Relaxed structures from a DFT study of Ru(CH3C(O)CHC(CH2)O)(acac)(CO)2 adsorbed on Ru(10-15)

They can include metastable forms and reference structures, such as a clean host or a free molecule. Learned potentials proposed many of the starting structures, and made any amorphous part.

A slab (C12H13O6Ru101), relaxed in rev-vdW-DF2 with the first 50 atoms held:
132
Lattice="14.2115 0 0 -6.4626 11.9131 0 0 0 25" pbc="T T F"
Ru 7.378 0.919 6
Ru 6.086 3.301 6
Ru 4.793 5.684 6
Ru 3.501 8.067 6
Ru 2.208 10.449 6
Ru 0.273 0.148 6.134
Ru -1.02 2.53 6.134
Ru -2.312 4.913 6.134
Ru -3.605 7.296 6.134
Ru -4.897 9.678 6.134
Ru 4.793 1.058 6.803
Ru 3.501 3.441 6.803
Ru 2.208 5.824 6.803
Ru 0.916 8.206 6.803
Ru -0.377 10.589 6.803
Ru 11.899 0.287 6.937
Ru 10.607 2.67 6.937
Ru 9.314 5.053 6.937
Ru 8.022 7.435 6.937
Ru 6.729 9.818 6.937
Ru 2.208 1.198 7.607
Ru 0.916 3.581 7.607
Ru -0.377 5.963 7.607
Ru -1.669 8.346 7.607
Ru -2.962 10.729 7.607
Ru 9.314 0.427 7.741
Ru 8.022 2.81 7.741
Ru 6.729 5.192 7.741
Ru 5.437 7.575 7.741
Ru 4.144 9.957 7.741
Ru -0.377 1.338 8.411
Ru -1.669 3.72 8.411
Ru -2.962 6.103 8.411
Ru -4.254 8.485 8.411
Ru -5.547 10.868 8.411
Ru 6.729 0.567 8.544
Ru 5.437 2.949 8.544
Ru 4.144 5.332 8.544
Ru 2.852 7.714 8.544
Ru 1.559 10.097 8.544
Ru 11.25 1.477 9.214
Ru 9.957 3.86 9.214
Ru 8.665 6.242 9.214
Ru 7.372 8.625 9.214
Ru 6.08 11.008 9.214
Ru 4.144 0.706 9.348
Ru 2.852 3.089 9.348
Ru 1.559 5.471 9.348
Ru 0.267 7.854 9.348
Ru -1.026 10.237 9.348
Ru 8.667 1.616 10.005
Ru 7.382 4.002 10.022
Ru 6.08 6.38 10.021
Ru 4.789 8.769 10.017
Ru 3.496 11.15 9.996
Ru 1.564 0.855 10.118
Ru 0.275 3.23 10.126
Ru -1.02 5.611 10.118
Ru -2.304 8 10.122
Ru -3.604 10.383 10.113
Ru 6.086 1.759 10.799
Ru 4.791 4.142 10.794
Ru 3.489 6.539 10.793
Ru 2.199 8.905 10.803
Ru 0.909 11.299 10.792
Ru 11.891 3.364 10.945
Ru 9.293 8.102 10.894
Ru 13.181 0.971 10.954
Ru 10.593 5.75 10.954
Ru 8.029 10.503 10.953
Ru 3.474 1.893 11.646
Ru 2.183 4.255 11.634
Ru 0.882 6.642 11.642
Ru 10.588 1.119 11.727
Ru 9.309 3.478 11.697
Ru 8.008 5.87 11.716
Ru 6.73 8.281 11.675
Ru -0.405 9.028 11.654
Ru 5.436 10.661 11.679
Ru -1.702 11.413 11.652
Ru -0.429 4.389 12.347
Ru -1.707 6.792 12.342
Ru -3.006 9.176 12.338
Ru -4.286 11.568 12.333
Ru 0.866 2.005 12.357
Ru 7.999 1.235 12.456
Ru 6.722 3.643 12.494
Ru 5.366 6.053 12.483
Ru 4.102 8.473 12.507
Ru 2.766 10.805 12.461
Ru 12.577 2.184 13.102
Ru 11.318 4.57 13.133
Ru 8.762 9.362 13.136
Ru 9.987 6.929 13.154
Ru 1.551 8.594 13.23
Ru 0.304 10.941 13.219
Ru 7.406 11.674 13.153
Ru 5.462 1.36 13.256
Ru 4.137 3.76 13.274
Ru 2.787 6.181 13.254
O 7.547 8.223 14.416
O 4.914 9.12 14.385
C 9.567 5.497 14.528
O 5.616 6.416 14.519
O 7.131 4.06 14.562
Ru 7.69 6.112 14.671
H 3.589 11.401 14.66
C 5.398 10.22 14.822
H 6.475 1.361 14.944
C 5.958 3.553 15.026
O 10.246 4.589 15.03
C 4.587 5.706 15.016
C 6.811 10.453 15.006
C 7.827 9.387 15.071
C 4.772 4.305 15.3
C 3.389 6.442 15.31
C 4.438 11.249 15.358
H 11.371 0.311 15.545
C 6.105 2.196 15.648
H 3.55 7.494 15.564
H 7.03 11.285 15.692
H 2.64 5.917 15.915
H 4.044 3.841 15.972
H -4.607 8.654 16.047
H 5.194 1.868 16.161
C 8.769 9.34 16.242
H 4.008 10.859 16.298
H 6.954 2.209 16.354
H -5.037 10.341 16.445
C 7.859 6.108 16.515
H 8.233 8.993 17.145
O 8.04 6.05 17.662

A slab (C12H13O6Ru101), relaxed in rev-vdW-DF2 with the first 50 atoms held:
132
Lattice="14.2115 0 0 -6.4626 11.9131 0 0 0 25" pbc="T T F"
Ru 7.378 0.919 6
Ru 6.086 3.301 6
Ru 4.793 5.684 6
Ru 3.501 8.067 6
Ru 2.208 10.449 6
Ru 0.273 0.148 6.134
Ru -1.02 2.53 6.134
Ru -2.312 4.913 6.134
Ru -3.605 7.296 6.134
Ru -4.897 9.678 6.134
Ru 4.793 1.058 6.803
Ru 3.501 3.441 6.803
Ru 2.208 5.824 6.803
Ru 0.916 8.206 6.803
Ru -0.377 10.589 6.803
Ru 11.899 0.287 6.937
Ru 10.607 2.67 6.937
Ru 9.314 5.053 6.937
Ru 8.022 7.435 6.937
Ru 6.729 9.818 6.937
Ru 2.208 1.198 7.607
Ru 0.916 3.581 7.607
Ru -0.377 5.963 7.607
Ru -1.669 8.346 7.607
Ru -2.962 10.729 7.607
Ru 9.314 0.427 7.741
Ru 8.022 2.81 7.741
Ru 6.729 5.192 7.741
Ru 5.437 7.575 7.741
Ru 4.144 9.957 7.741
Ru -0.377 1.338 8.411
Ru -1.669 3.72 8.411
Ru -2.962 6.103 8.411
Ru -4.254 8.485 8.411
Ru -5.547 10.868 8.411
Ru 6.729 0.567 8.544
Ru 5.437 2.949 8.544
Ru 4.144 5.332 8.544
Ru 2.852 7.714 8.544
Ru 1.559 10.097 8.544
Ru 11.25 1.477 9.214
Ru 9.957 3.86 9.214
Ru 8.665 6.242 9.214
Ru 7.372 8.625 9.214
Ru 6.08 11.008 9.214
Ru 4.144 0.706 9.348
Ru 2.852 3.089 9.348
Ru 1.559 5.471 9.348
Ru 0.267 7.854 9.348
Ru -1.026 10.237 9.348
Ru 8.671 1.62 10.006
Ru 7.378 4.002 10.006
Ru 6.086 6.387 10.024
Ru 4.794 8.764 10.009
Ru 3.491 11.155 10.018
Ru 1.568 0.852 10.116
Ru 0.282 3.232 10.12
Ru -1.021 5.621 10.123
Ru -2.313 7.987 10.11
Ru -3.598 10.38 10.111
Ru 6.078 1.766 10.797
Ru 4.79 4.148 10.808
Ru 3.504 6.513 10.793
Ru 2.198 8.907 10.784
Ru 0.903 11.287 10.79
Ru 13.162 0.981 10.944
Ru 11.881 3.36 10.938
Ru 10.588 5.748 10.935
Ru 9.324 8.117 10.937
Ru 8.009 10.529 10.939
Ru 2.186 4.279 11.648
Ru 0.876 6.635 11.625
Ru -0.409 9.025 11.634
Ru -1.698 11.415 11.648
Ru 10.592 1.125 11.727
Ru 3.468 1.9 11.652
Ru 9.294 3.497 11.735
Ru 8.015 5.881 11.696
Ru 6.727 8.283 11.727
Ru 5.425 10.648 11.695
Ru 0.869 2.02 12.342
Ru -0.428 4.397 12.335
Ru -1.726 6.79 12.345
Ru -2.962 9.175 12.321
Ru -4.267 11.559 12.322
Ru 7.952 1.253 12.468
Ru 6.692 3.606 12.471
Ru 5.411 6.008 12.512
Ru 4.096 8.391 12.466
Ru 2.809 10.813 12.52
Ru 12.569 2.24 13.096
Ru 11.29 4.58 13.09
Ru 8.775 9.368 13.072
Ru 7.428 11.707 13.131
Ru 5.472 1.431 13.226
Ru 4.194 3.781 13.236
Ru 9.924 6.949 13.196
Ru 0.246 10.986 13.226
Ru 2.819 6.153 13.265
Ru 1.482 8.565 13.27
O 4.503 8.862 14.469
O 6.567 6.89 14.6
C 3.428 11.037 14.64
H 7.665 4.037 14.682
H 4.392 11.54 14.669
Ru 6.545 9.134 14.793
C 3.421 9.612 14.769
C 6.654 11.054 14.947
C 7.542 6.169 15.011
O 8.633 9.057 15.071
O 3.015 6.593 15.196
C 8.906 6.604 15.175
C 9.436 7.942 15.184
H 2.64 11.561 15.189
C 2.031 7.493 15.308
C 2.24 8.923 15.26
C 7.242 4.757 15.419
H 6.158 4.602 15.487
H 0.449 6.046 15.527
H -3.046 9.151 15.612
O 13.062 0.093 15.68
H 9.536 5.871 15.689
H 1.531 9.545 15.814
H -0.052 7.722 15.901
C 0.769 6.996 15.977
H -2.827 7.412 15.958
C -3.54 8.247 15.996
H 7.716 4.521 16.385
C 6.274 8.995 16.626
H 0.987 6.812 17.044
H -3.83 8.429 17.046
O 6.164 8.959 17.779

A slab (C12H13O6Ru101), relaxed in rev-vdW-DF2 with the first 50 atoms held:
132
Lattice="14.2115 0 0 -6.4626 11.9131 0 0 0 25" pbc="T T F"
Ru 7.378 0.919 6
Ru 6.086 3.301 6
Ru 4.793 5.684 6
Ru 3.501 8.067 6
Ru 2.208 10.449 6
Ru 0.273 0.148 6.134
Ru -1.02 2.53 6.134
Ru -2.312 4.913 6.134
Ru -3.605 7.296 6.134
Ru -4.897 9.678 6.134
Ru 4.793 1.058 6.803
Ru 3.501 3.441 6.803
Ru 2.208 5.824 6.803
Ru 0.916 8.206 6.803
Ru -0.377 10.589 6.803
Ru 11.899 0.287 6.937
Ru 10.607 2.67 6.937
Ru 9.314 5.053 6.937
Ru 8.022 7.435 6.937
Ru 6.729 9.818 6.937
Ru 2.208 1.198 7.607
Ru 0.916 3.581 7.607
Ru -0.377 5.963 7.607
Ru -1.669 8.346 7.607
Ru -2.962 10.729 7.607
Ru 9.314 0.427 7.741
Ru 8.022 2.81 7.741
Ru 6.729 5.192 7.741
Ru 5.437 7.575 7.741
Ru 4.144 9.957 7.741
Ru -0.377 1.338 8.411
Ru -1.669 3.72 8.411
Ru -2.962 6.103 8.411
Ru -4.254 8.485 8.411
Ru -5.547 10.868 8.411
Ru 6.729 0.567 8.544
Ru 5.437 2.949 8.544
Ru 4.144 5.332 8.544
Ru 2.852 7.714 8.544
Ru 1.559 10.097 8.544
Ru 11.25 1.477 9.214
Ru 9.957 3.86 9.214
Ru 8.665 6.242 9.214
Ru 7.372 8.625 9.214
Ru 6.08 11.008 9.214
Ru 4.144 0.706 9.348
Ru 2.852 3.089 9.348
Ru 1.559 5.471 9.348
Ru 0.267 7.854 9.348
Ru -1.026 10.237 9.348
Ru 8.657 1.621 10.009
Ru 7.379 3.998 10.004
Ru 6.09 6.38 10.008
Ru 4.786 8.755 10
Ru 3.505 11.148 10.006
Ru 1.562 0.856 10.124
Ru 0.272 3.231 10.122
Ru -1.013 5.618 10.12
Ru -2.302 8.007 10.122
Ru -3.602 10.382 10.12
Ru 6.08 1.765 10.789
Ru 4.787 4.151 10.782
Ru 3.489 6.504 10.765
Ru 2.198 8.896 10.786
Ru 0.898 11.296 10.789
Ru 11.888 3.353 10.947
Ru 10.593 5.745 10.927
Ru 9.305 8.134 10.94
Ru 8.022 10.5 10.936
Ru 13.174 0.98 10.972
Ru 0.883 6.65 11.65
Ru 10.603 1.135 11.674
Ru 3.466 1.88 11.656
Ru 9.303 3.517 11.718
Ru 2.173 4.269 11.655
Ru 8.002 5.879 11.741
Ru 6.721 8.253 11.7
Ru -0.381 9.037 11.668
Ru 5.403 10.597 11.736
Ru -1.69 11.406 11.655
Ru -0.43 4.405 12.348
Ru -1.714 6.785 12.335
Ru -3.023 9.163 12.347
Ru -4.293 11.569 12.337
Ru 0.878 2.049 12.354
Ru 4.124 8.394 12.419
Ru 7.997 1.293 12.528
Ru 6.673 3.663 12.451
Ru 5.408 6.006 12.452
Ru 2.832 10.794 12.452
Ru 12.538 2.184 13.147
Ru 11.283 4.615 13.088
Ru 10.001 6.93 13.091
Ru 8.736 9.372 13.134
Ru 7.377 11.665 13.118
Ru 5.406 1.474 13.241
Ru 4.185 3.807 13.204
Ru 2.893 6.154 13.276
Ru 1.617 8.578 13.269
Ru 0.282 10.954 13.252
C 6.607 10.211 14.382
O 3.619 11.405 14.354
C 10.155 0.793 14.55
C 8.884 1.505 14.557
H 8.975 2.571 14.783
Ru 4.745 9.746 14.781
C 7.618 0.904 14.923
C 11.397 1.449 14.877
O 7.637 9.682 14.908
O 2.632 8.914 15.089
O 0.947 11.518 15.072
H 12.132 0.765 15.326
H 5.531 1.64 15.274
C 2.356 7.613 15.273
O 5.479 7.861 15.252
C 3.396 6.6 15.376
H 11.262 2.375 15.454
C 4.821 6.802 15.488
C 6.603 1.781 15.619
H 6.849 2.848 15.58
H 6.637 5.657 15.587
H 0.236 7.976 15.57
H 5.149 4.695 15.898
H 3.058 5.68 15.869
H 0.739 6.284 15.851
C 5.641 5.667 16.049
C 1.039 7.334 15.968
C 4.989 10.164 16.592
H 6.539 1.442 16.669
H 1.147 7.564 17.043
H 5.763 5.837 17.134
O 5.192 10.383 17.712

A slab (C12H13O6Ru101), relaxed in rev-vdW-DF2 with the first 50 atoms held:
132
Lattice="14.2115 0 0 -6.4626 11.9131 0 0 0 25" pbc="T T F"
Ru 7.378 0.919 6
Ru 6.086 3.301 6
Ru 4.793 5.684 6
Ru 3.501 8.067 6
Ru 2.208 10.449 6
Ru 0.273 0.148 6.134
Ru -1.02 2.53 6.134
Ru -2.312 4.913 6.134
Ru -3.605 7.296 6.134
Ru -4.897 9.678 6.134
Ru 4.793 1.058 6.803
Ru 3.501 3.441 6.803
Ru 2.208 5.824 6.803
Ru 0.916 8.206 6.803
Ru -0.377 10.589 6.803
Ru 11.899 0.287 6.937
Ru 10.607 2.67 6.937
Ru 9.314 5.053 6.937
Ru 8.022 7.435 6.937
Ru 6.729 9.818 6.937
Ru 2.208 1.198 7.607
Ru 0.916 3.581 7.607
Ru -0.377 5.963 7.607
Ru -1.669 8.346 7.607
Ru -2.962 10.729 7.607
Ru 9.314 0.427 7.741
Ru 8.022 2.81 7.741
Ru 6.729 5.192 7.741
Ru 5.437 7.575 7.741
Ru 4.144 9.957 7.741
Ru -0.377 1.338 8.411
Ru -1.669 3.72 8.411
Ru -2.962 6.103 8.411
Ru -4.254 8.485 8.411
Ru -5.547 10.868 8.411
Ru 6.729 0.567 8.544
Ru 5.437 2.949 8.544
Ru 4.144 5.332 8.544
Ru 2.852 7.714 8.544
Ru 1.559 10.097 8.544
Ru 11.25 1.477 9.214
Ru 9.957 3.86 9.214
Ru 8.665 6.242 9.214
Ru 7.372 8.625 9.214
Ru 6.08 11.008 9.214
Ru 4.144 0.706 9.348
Ru 2.852 3.089 9.348
Ru 1.559 5.471 9.348
Ru 0.267 7.854 9.348
Ru -1.026 10.237 9.348
Ru 8.68 1.619 10.023
Ru 6.085 6.38 10.018
Ru 4.784 8.765 10
Ru 3.502 11.155 10.007
Ru 1.563 0.84 10.121
Ru 0.276 3.231 10.112
Ru 7.39 4.007 10.07
Ru -1.011 5.606 10.105
Ru -2.306 7.994 10.121
Ru -3.599 10.388 10.12
Ru 6.076 1.766 10.77
Ru 4.774 4.144 10.799
Ru 3.498 6.523 10.791
Ru 2.206 8.9 10.804
Ru 0.897 11.286 10.793
Ru 13.184 0.99 10.948
Ru 10.588 5.74 10.941
Ru 9.308 8.135 10.945
Ru 11.896 3.364 10.97
Ru 8.012 10.507 10.964
Ru 3.471 1.878 11.614
Ru 2.187 4.263 11.636
Ru 0.889 6.664 11.65
Ru -0.403 9.044 11.641
Ru -1.69 11.433 11.642
Ru 7.991 5.924 11.735
Ru 6.688 8.264 11.704
Ru 5.443 10.627 11.686
Ru 10.592 1.06 11.777
Ru 9.274 3.469 11.828
Ru 0.882 2.026 12.341
Ru -0.364 4.418 12.33
Ru -1.635 6.762 12.319
Ru -2.995 9.203 12.336
Ru -4.33 11.513 12.36
Ru 7.945 1.221 12.497
Ru 5.357 6.051 12.469
Ru 4.093 8.384 12.469
Ru 2.817 10.776 12.493
Ru 6.612 3.637 12.552
Ru 12.684 2.294 13.13
Ru 11.285 4.659 13.134
Ru 10.086 7.019 13.087
Ru 8.703 9.306 13.139
Ru 7.383 11.751 13.127
Ru 2.865 6.228 13.223
Ru 1.594 8.577 13.235
Ru 0.289 10.913 13.237
Ru 5.388 1.373 13.263
Ru 4.065 3.827 13.307
C 10.236 0.642 13.926
O 9.572 3.001 13.867
C 9.176 1.683 14.228
C 8.499 6.908 14.345
H 3.357 11.535 14.256
Ru 8.91 5.006 14.354
C 11.593 0.748 14.536
O 6.905 4.123 14.723
O 7.984 7.933 14.802
H 5.535 10.536 14.777
C 6.011 11.524 14.77
O 11.953 1.943 14.977
H 2.743 1.118 15.161
O 5.335 1.639 15.213
C 4.346 2.559 15.196
C 4.632 3.971 15.443
C 5.916 4.584 15.429
H 2.197 2.785 15.497
C 8.603 1.611 15.625
H 6.15 6.702 15.637
H 6.69 11.695 15.621
C 3 2.055 15.673
H 7.698 2.216 15.74
H 8.343 0.568 15.866
H 3.883 4.501 16.036
C 9.727 5.142 16.017
H 9.37 1.953 16.345
C 6.143 5.798 16.268
H 7.134 5.737 16.742
H 3.065 1.851 16.757
O 10.253 5.293 17.041
H 5.366 5.907 17.034
